Relaxed crystal structures

ZrCrGe (Pnma), relaxed in r2SCAN:
{"group": "Pnma", "cell": {"a": 6.788, "b": 3.791, "c": 8.035}, "sites": [["Zr", "4c", 0.0346, 0.25, 0.1705], ["Cr", "4c", 0.1296, 0.25, 0.5574], ["Ge", "4c", 0.2591, 0.25, 0.8627]]}

V4Mo2Ge3C3 (P-6m2), relaxed in r2SCAN:
{"group": "P-6m2", "cell": {"a": 2.988, "c": 18.825}, "sites": [["C", "1a", 0, 0, 0], ["Mo", "2h", "1/3", "2/3", 0.0725], ["Ge", "2i", "2/3", "1/3", 0.1797], ["V", "2h", "1/3", "2/3", 0.2825], ["C", "2g", 0, 0, 0.3396], ["V", "2i", "2/3", "1/3", 0.3967], ["Ge", "1d", "1/3", "2/3", 0.5]]}

V6Ge2Si (P-62m), relaxed in r2SCAN:
{"group": "P-62m", "cell": {"a": 6.738, "c": 3.205}, "sites": [["V", "3f", 0.261, 0, 0], ["V", "3g", 0.6124, 0, 0.5], ["Ge", "2c", "1/3", "2/3", 0], ["Si", "1b", 0, 0, 0.5]]}

V6Ge2C (P-62m), relaxed in r2SCAN:
{"group": "P-62m", "cell": {"a": 6.54, "c": 3.023}, "sites": [["V", "3f", 0.2357, 0, 0], ["V", "3g", 0.6401, 0, 0.5], ["Ge", "2c", "1/3", "2/3", 0], ["C", "1b", 0, 0, 0.5]]}

Ti3Mo3Ge2C (P-62m), relaxed in r2SCAN:
{"group": "P-62m", "cell": {"a": 6.85, "c": 3.151}, "sites": [["Mo", "3f", 0.2394, 0, 0], ["Ti", "3g", 0.6346, 0, 0.5], ["Ge", "2c", "1/3", "2/3", 0], ["C", "1b", 0, 0, 0.5]]}

V5MoGe2B (Amm2), relaxed in r2SCAN:
{"group": "Amm2", "cell": {"a": 3.073, "b": 11.518, "c": 6.632}, "sites": [["Mo", "2a", 0, 0, 0.255], ["V", "4d", 0, 0.121, 0.8942], ["V", "2b", 0.5, 0, 0.6574], ["V", "4e", 0.5, 0.3158, 0.693], ["Ge", "4d", 0, 0.3326, 0.0168], ["B", "2b", 0.5, 0, 0.0073]]}

NbV5Ge2C (Amm2), relaxed in r2SCAN:
{"group": "Amm2", "cell": {"a": 3.1, "b": 11.534, "c": 6.548}, "sites": [["V", "2a", 0, 0, 0.235], ["V", "4d", 0, 0.1176, 0.8872], ["Nb", "2b", 0.5, 0, 0.6243], ["V", "4e", 0.5, 0.3224, 0.6793], ["Ge", "4d", 0, 0.3262, -0.0022], ["C", "2b", 0.5, 0, 0.0009]]}

V6Ge2C (C2/m), relaxed in r2SCAN:
{"group": "C2/m", "cell": {"a": 9.79, "b": 3.11, "c": 7.528, "beta": 91.05}, "sites": [["V", "4i", 0.9677, 0, 0.2788], ["V", "4i", 0.6264, 0, 0.0439], ["V", "4i", 0.6373, 0, 0.4432], ["Ge", "4i", 0.2582, 0, 0.248], ["C", "2a", 0, 0, 0]]}

V6Ge2C (P-3m1), relaxed in r2SCAN:
{"group": "P-3m1", "cell": {"a": 5.475, "c": 4.391}, "sites": [["V", "6i", 0.1662, 0.8338, 0.2718], ["Ge", "2d", "1/3", "2/3", 0.7692], ["C", "1a", 0, 0, 0]]}
